Relaxed surfaces of Zn2Sn2As3P (C2)

Miller indices refer to the conventional cell with roughly a = 13.1 Å, b = 5.9 Å, c = 5.9 Å, beta = 116.4°. A slab's termination, or an adsorbate's site, needn't be the most stable one. Unless it was free, the lattice is the bulk crystal's, which may come from another functional.

A (11-2) slab (15 As, 5 P, 10 Sn and 10 Zn atoms), relaxed in r2SCAN+rVV10 with the first 15 atoms held:
40
Lattice="7.1015 0 0 -0.0299 10.8408 0 0 0 26.708" pbc="T T F"
As 0.51 8.828 11.296
Sn 6.494 4.313 11.525
As 1.825 5.111 12.001
Sn 0.612 0.443 12.185
P 2.992 1.274 12.454
Zn 1.714 7.396 12.895
As 4.051 8.125 12.99
Zn 2.941 3.438 13.4
As 5.25 4.18 13.819
Sn 4.102 10.506 14.048
As 6.564 0.463 14.523
Sn 5.321 6.636 14.707
P 0.6 7.467 14.976
Zn 6.454 2.748 15.417
As 1.689 3.477 15.513
Sn 5.166 10.792 7.184
P 0.605 10.581 7.331
As 1.863 6.629 7.744
As 3.186 2.642 8.445
Zn 6.87 6.148 8.596
Zn 1.044 1.617 8.665
Sn 1.712 9.014 8.946
As 4.179 9.735 9.412
Sn 2.871 4.946 9.558
P 5.201 5.945 10.076
Zn 3.998 1.223 10.285
As 6.426 1.939 10.442
Zn 5.303 8.185 10.874
Zn 0.443 9.607 16.03
As 2.814 10.352 16.386
Sn 1.726 5.813 16.641
As 4.219 6.708 17.116
Sn 2.822 1.995 17.247
P 5.173 2.829 17.455
Zn 4.575 9.138 17.499
Zn 5.689 5.007 18.049
As 6.721 9.555 18.446
Sn 6.694 1.238 18.555
As 0.773 5.166 19.06
As 1.494 2.823 19.455

A (110) slab (9 As, 3 P, 6 Sn and 6 Zn atoms), relaxed in r2SCAN+rVV10 with the first 10 atoms held:
24
Lattice="5.7748 0 0 -2.8872 6.4881 0 0 0 29.2424" pbc="T T F"
As 0 1.979 11.737
Zn -1.503 3.837 12.323
As -0.156 5.806 12.904
Zn 1.503 1.33 13.573
P 2.887 3.165 14.115
Sn 1.462 5.136 14.831
As 0.156 0.609 15.496
Sn 4.313 2.552 16.12
As 0 4.564 16.919
Zn -1.503 6.422 17.506
As 0.245 3.261 7.32
Zn 4.386 1.734 7.876
Zn -1.028 4.868 8.597
P 2.827 0.519 8.946
Sn 1.38 2.554 9.6
As 3.036 4.48 10.258
Sn 1.444 6.442 10.975
As 2.764 1.914 18.046
Zn 1.457 3.819 18.837
P 2.766 5.736 19.224
Sn 4.444 1.332 20.009
Sn -1.075 5.237 20.787
As 0.644 2.828 20.984
As 2.403 1.133 21.729

A (100) slab (18 As, 6 P, 12 Sn and 12 Zn atoms), relaxed in r2SCAN+rVV10:
48
Lattice="5.7919 0 0 0 11.5495 0 0 0 31.6996" pbc="T T F"
As 4.91 9.181 7.079
As 0.819 11.012 7.065
Sn 2.844 10.081 8.526
Sn 2.101 4.981 8.679
Zn 0.295 1.001 8.851
Zn 5.491 7.68 8.873
P 1.348 2.845 9.908
As 4.376 5.743 9.915
As 4.317 0.002 10.133
P 1.453 8.614 10.099
Zn 5.778 4.234 11.326
Zn 0.049 10.044 11.405
Sn 2.815 1.547 11.529
Sn 2.915 7.208 11.562
As 1.397 5.573 12.909
As 1.409 11.415 12.943
As 4.331 3.098 12.955
As 4.385 8.819 12.968
Sn 5.73 1.433 14.405
Sn 5.777 7.179 14.423
Zn 2.93 10.166 14.42
Zn 2.897 4.409 14.454
As 1.562 2.888 15.85
As 1.606 8.662 15.85
P 4.214 11.548 15.845
P 4.214 5.777 15.854
Zn 2.897 1.366 17.245
Sn 5.73 4.342 17.294
Zn 2.93 7.158 17.279
Sn 5.777 10.145 17.276
As 4.331 2.677 18.745
As 4.385 8.506 18.731
As 1.397 0.202 18.791
As 1.409 5.909 18.756
Sn 2.915 10.117 20.138
Sn 2.815 4.229 20.17
Zn 0.049 7.281 20.295
Zn 5.778 1.541 20.373
As 4.317 5.773 21.567
P 1.453 8.71 21.6
As 4.376 0.032 21.785
P 1.348 2.93 21.791
Zn 0.295 4.774 22.848
Zn 5.491 9.645 22.827
Sn 2.101 0.794 23.021
Sn 2.844 7.243 23.174
As 0.819 6.312 24.635
As 4.91 8.143 24.62

A (021) slab (15 As, 5 P, 10 Sn and 10 Zn atoms), relaxed in r2SCAN+rVV10 with the first 16 atoms held:
40
Lattice="7.1016 0 0 0.0437 10.8224 0 0 0 26.7483" pbc="T T F"
Zn 0.546 5.026 11.036
As 2.893 4.37 11.34
Sn 1.78 8.907 11.575
As 4.213 8.069 12.028
Sn 2.939 1.91 12.193
As 5.373 1.023 12.467
Zn 4.231 5.753 12.857
P 6.471 5.038 13.084
Zn 5.299 9.657 13.562
As 0.545 9.001 13.867
Sn 6.49 2.716 14.101
As 1.822 1.879 14.555
Sn 0.591 6.542 14.72
As 3.025 5.655 14.994
Zn 1.883 10.384 15.383
P 4.123 9.669 15.611
Sn 0.361 2.552 7.182
As 3.001 2.621 7.27
P 4.294 6.53 7.888
As 5.47 10.573 8.429
Zn 2.236 6.996 8.557
Zn 3.272 0.729 8.811
Sn 4.126 4.203 9.006
As 6.591 3.478 9.5
Sn 5.188 8.28 9.554
As 0.476 7.252 10.044
Zn 6.467 1.086 10.216
P 1.682 0.412 10.553
Zn 2.808 3.494 16.165
As 5.203 2.847 16.447
Sn 4.139 7.403 16.722
As 6.63 6.448 17.144
Sn 5.141 0.357 17.25
As 0.482 10.273 17.474
Zn 6.992 4.018 17.555
Zn 1.057 8.044 18.16
P 1.964 3.578 18.429
Sn 1.925 1.15 18.617
As 3.251 8.051 19.16
As 3.913 10.424 19.498

A (22-1) slab (15 As, 5 P, 10 Sn and 10 Zn atoms), relaxed in r2SCAN+rVV10 with the first 15 atoms held:
40
Lattice="7.1015 0 0 -0.044 10.8226 0 0 0 26.6508" pbc="T T F"
As 0.54 3.438 11.137
Zn 5.333 2.615 11.356
As 6.564 7.464 11.713
Sn 4.132 6.561 11.931
P 5.384 0.407 12.193
Sn 2.96 10.447 12.582
As 4.081 4.12 12.84
Zn 1.744 3.532 13.281
As 2.888 8.07 13.664
Zn 0.579 7.246 13.883
As 1.855 1.273 14.24
Sn 6.524 0.37 14.458
P 0.63 5.038 14.72
Sn 5.351 4.256 15.109
As 6.429 8.752 15.366
P 0.286 2.732 7.302
As 6.773 5.014 7.568
Sn 5.518 1.2 8.083
As 5.55 9.498 8.264
Zn 4.574 5.112 8.613
As 3.998 2.856 9.242
Zn 3.394 8.982 9.182
Sn 1.609 1.925 9.392
P 3.076 6.643 9.593
Sn 0.622 5.756 9.967
As 1.642 10.272 10.259
Zn 6.339 9.701 10.663
Zn 4.096 8.261 15.799
As 5.25 1.877 16.199
Zn 2.844 1.126 16.505
As 4.018 5.927 16.612
Sn 1.651 4.836 17.087
P 2.953 9.674 17.234
Sn 0.563 8.95 17.692
Zn 6.928 1.571 17.985
Zn 5.732 6.095 18.168
As 1.965 2.577 18.286
As 0.766 6.576 18.906
As 6.494 10.48 19.448
Sn 3.843 10.616 19.446

A (210) slab (15 As, 5 P, 10 Sn and 10 Zn atoms), relaxed in r2SCAN+rVV10 with the first 8 atoms held:
40
Lattice="5.7748 0 0 0.0003 16.4018 0 0 0 22.6492" pbc="T T F"
P 2.887 5.008 11.24
As 2.731 0.976 11.307
Zn 1.503 3.096 11.306
Sn 1.462 7.104 11.297
As 3.043 9.175 11.308
Sn 1.425 11.215 11.286
As 2.888 13.377 11.409
Zn 1.385 15.325 11.378
As 3.003 13.256 6.926
As 3.139 5.093 6.98
As 3.093 9.346 6.957
P 3.007 0.944 7.067
Sn 1.855 7.27 7.621
Zn 1.932 15.301 7.606
Sn 1.791 3.024 7.679
Zn 1.794 11.288 7.686
Sn 4.289 13.231 9.144
Sn 4.329 0.908 9.229
As 5.606 7.167 9.231
Zn 4.294 9.29 9.154
P 5.762 11.158 9.189
Zn 4.222 5.128 9.281
As 0.153 15.276 9.266
As 5.686 3.147 9.404
P 5.687 15.231 13.249
As 0.135 3.06 13.337
Sn 4.346 0.993 13.372
Sn 4.254 5.093 13.44
As 5.6 11.2 13.385
Zn 4.324 13.298 13.412
As 5.772 7.227 13.473
Zn 4.208 9.135 13.5
Sn 1.744 15.287 14.915
Zn 1.87 3.109 15.022
Zn 1.903 7.116 15.011
Sn 1.867 11.044 14.963
As 3.017 1.004 15.648
P 3.075 9.058 15.608
As 3.037 5.089 15.7
As 3.097 13.237 15.653

A (31-2) slab (15 As, 5 P, 10 Sn and 10 Zn atoms), relaxed in r2SCAN+rVV10 with the first 15 atoms held:
40
Lattice="7.1016 0 0 0.0299 10.8407 0 0 0 26.7206" pbc="T T F"
As 4.252 10.37 11.196
Zn 6.599 9.688 11.437
As 5.294 3.558 11.753
Sn 0.625 2.642 12.014
As 6.482 7.358 12.185
Sn 1.815 6.532 12.609
P 0.644 0.271 12.91
Zn 2.914 10.442 13.247
As 1.86 4.177 13.719
Zn 4.208 3.495 13.96
As 2.932 8.206 14.275
Sn 5.365 7.29 14.536
As 4.09 1.165 14.707
Sn 6.525 0.339 15.131
P 5.384 4.919 15.433
As 4.47 9.775 7.268
P 5.127 1.145 7.712
Sn 6.361 8.129 8.122
As 6.342 5.606 8.266
Zn 0.156 1.157 8.615
Zn 1.392 5.249 9.255
As 0.792 9.772 9.295
Sn 3.18 8.829 9.479
As 1.684 2.784 9.588
Sn 4.163 1.827 10.013
P 3.083 6.432 10.332
Zn 5.385 5.761 10.612
Zn 0.524 4.363 15.778
As 6.611 8.83 16.272
Zn 1.924 8.156 16.549
As 0.731 2.035 16.627
Sn 3.092 0.945 17.162
As 1.748 5.788 17.3
Sn 4.225 5.053 17.723
Zn 4.865 8.572 18.023
Zn 6.125 2.174 18.189
P 2.812 9.562 18.218
As 4.014 2.683 18.967
As 5.323 6.655 19.456
Sn 0.875 6.832 19.561

A (11-1) slab (9 As, 3 P, 6 Sn and 6 Zn atoms), relaxed in r2SCAN+rVV10 with the first 8 atoms held:
24
Lattice="7.1015 0 0 -2.3918 6.6867 0 0 0 24.7147" pbc="T T F"
As -0.658 4.108 11.229
Sn 1.784 0.025 11.311
Zn 4.106 3.397 11.416
As 4.217 0.944 11.45
P 2.992 4.248 13.317
Sn 0.612 3.377 13.381
Zn 2.941 6.609 13.377
As 0.54 0.767 13.485
As 4.211 0.711 7.04
As -0.374 4.184 6.966
Sn 4.526 3.204 7.675
Zn -0.344 6.457 7.776
Zn 0.477 3.311 9.145
P 0.638 0.925 9.232
Sn 5.37 0.014 9.275
As 2.827 4.095 9.407
As 4.008 0.739 15.331
Sn 4.135 3.344 15.409
As -0.539 4.291 15.541
Zn 1.643 0.067 15.612
Zn 0.873 3.007 17.028
Sn 3.316 6.541 17.06
P 0.756 0.796 17.695
As 3.03 4.03 17.68

A (001) slab (18 As, 6 P, 12 Sn and 12 Zn atoms), relaxed in r2SCAN+rVV10:
48
Lattice="5.7919 0 0 0 12.9684 0 0 0 29.7921" pbc="T T F"
As 4.778 12.675 7.264
As 0.72 11.001 7.899
Zn 5.436 1.803 8.307
As 4.274 4.062 8.26
Zn 2.785 6.252 8.408
Sn 2.757 12.421 9.011
Sn 0.279 5.846 9.089
P 4.314 7.617 9.646
P 1.422 1.481 9.776
Sn 5.592 9.849 10.149
Sn 2.971 3.355 10.475
As 4.153 11.771 11.138
As 1.429 5.234 11.347
Zn 0.008 0.635 11.534
Zn 2.967 7.132 11.577
As 1.497 9.085 12.091
As 4.505 2.547 12.404
Zn 2.822 10.962 12.996
Zn 0.007 4.487 13.168
As 4.291 6.378 13.518
As 1.353 12.865 13.452
Sn 5.766 8.414 14.153
Sn 2.776 1.923 14.278
P 4.215 10.325 14.785
P 1.319 3.874 15.007
Sn 5.672 12.275 15.514
Sn 2.87 5.784 15.639
As 4.249 1.333 16.34
As 1.395 7.82 16.274
Zn 2.903 9.711 16.624
Zn 5.718 3.237 16.796
As 1.609 11.651 17.388
As 4.393 5.113 17.701
Zn 0.071 7.067 18.215
Zn 2.903 0.594 18.258
As 4.325 8.964 18.445
As 1.257 2.427 18.654
Sn 0.075 10.843 19.317
Sn 2.696 4.349 19.643
P 4.318 12.717 20.016
P 1.418 6.581 20.146
Sn 3.175 8.353 20.703
Sn 5.653 1.777 20.781
Zn 5.681 7.946 21.384
As 1.378 10.136 21.532
Zn 2.54 12.395 21.485
As 3.616 3.197 21.893
As 1.882 1.523 22.528

A (71-1) slab (18 As, 6 P, 12 Sn and 12 Zn atoms), relaxed in r2SCAN+rVV10 with the first 16 atoms held:
48
Lattice="8.1789 0 0 -0.0362 13.5728 0 0 0 23.5544" pbc="T T F"
As 5.175 1.664 10.639
As 0.865 1.465 10.735
As 7.193 8.26 10.73
P 2.935 8.412 10.658
Sn 0.94 4.04 11.129
Zn 2.989 10.729 11.111
Sn 7.082 10.843 11.105
Zn 5.135 4.062 11.167
P 7.036 4.715 12.407
As 1.061 11.54 12.388
As 3.115 4.563 12.479
As 4.931 11.342 12.484
Sn 5.042 0.343 12.879
Zn 1.058 0.366 12.916
Zn 7.09 7.033 12.86
Sn 3.005 7.147 12.854
As 5.803 8.937 6.995
As 8.071 1.978 7.054
P 2.236 2.143 7.086
As 0.1 8.809 7.062
Zn 2.844 4.161 8.033
Sn 7.228 4.23 7.984
Zn 5.233 11.036 8.037
Sn 0.811 11.089 7.968
As 4.939 5.104 8.882
As 1.066 5.534 8.915
As 3.107 11.922 8.882
P 7.002 12.255 8.935
Sn 2.96 1.019 9.285
Zn 7.172 1.037 9.295
Sn 5.077 7.787 9.298
Zn 0.967 7.985 9.362
P 2.963 0.988 14.178
As 7.229 0.963 14.173
As 0.833 7.745 14.178
As 5.16 7.768 14.198
Zn 2.969 3.337 14.728
Sn 7.149 3.559 14.709
Sn 0.869 10.344 14.745
Zn 5.139 10.204 14.775
Zn 6.67 12.814 15.743
Zn 1.369 6.037 15.759
Sn 3.908 13.024 16.03
As 5.017 3.78 16.148
Sn 4.108 6.163 16.071
As 3.031 10.629 16.148
As 1.04 3.774 16.225
P 7.021 10.638 16.158

A (311) slab (15 As, 5 P, 10 Sn and 10 Zn atoms), relaxed in r2SCAN+rVV10 with the first 16 atoms held:
40
Lattice="8.1789 0 0 -4.0651 10.03 0 0 0 25.0343" pbc="T T F"
As 5.199 2.367 10.667
Zn 1.082 4.988 10.684
Sn 5.066 4.967 10.722
As 0.89 2.548 10.793
Sn 3.041 1.589 11.902
P -1.094 9.085 11.874
Zn 7.126 1.65 11.999
As 3.164 9.222 11.972
As 1.122 5.701 13.034
Zn -2.995 8.322 13.051
Sn 0.989 8.301 13.089
As 4.991 5.882 13.16
P 7.072 2.389 14.242
As 3.151 2.526 14.339
Sn -1.036 4.924 14.27
Zn 3.049 4.985 14.366
As 3.102 2.347 6.833
P 7.169 2.333 7.039
Sn 6.262 4.581 7.43
Zn 3.455 4.451 7.768
Zn 5.135 1.722 8.121
As -2.904 9.048 8.057
Sn 1.071 1.645 8.311
As 0.92 9.45 8.841
Sn 3.206 8.385 9.436
P 2.978 5.825 9.556
As -0.918 5.859 9.556
Zn -1.134 8.339 9.601
As -3.303 9.049 15.392
Sn 0.924 1.629 15.516
Zn 5.211 1.653 15.475
As 1.011 9.205 15.564
Zn -1.148 8.339 16.036
P 2.947 5.621 16.671
As -0.965 5.994 16.707
Sn 2.995 8.288 17.189
Sn 5.128 4.548 17.307
Zn 0.943 4.569 17.291
As 5.952 2.204 17.907
As 0.239 2.371 17.985
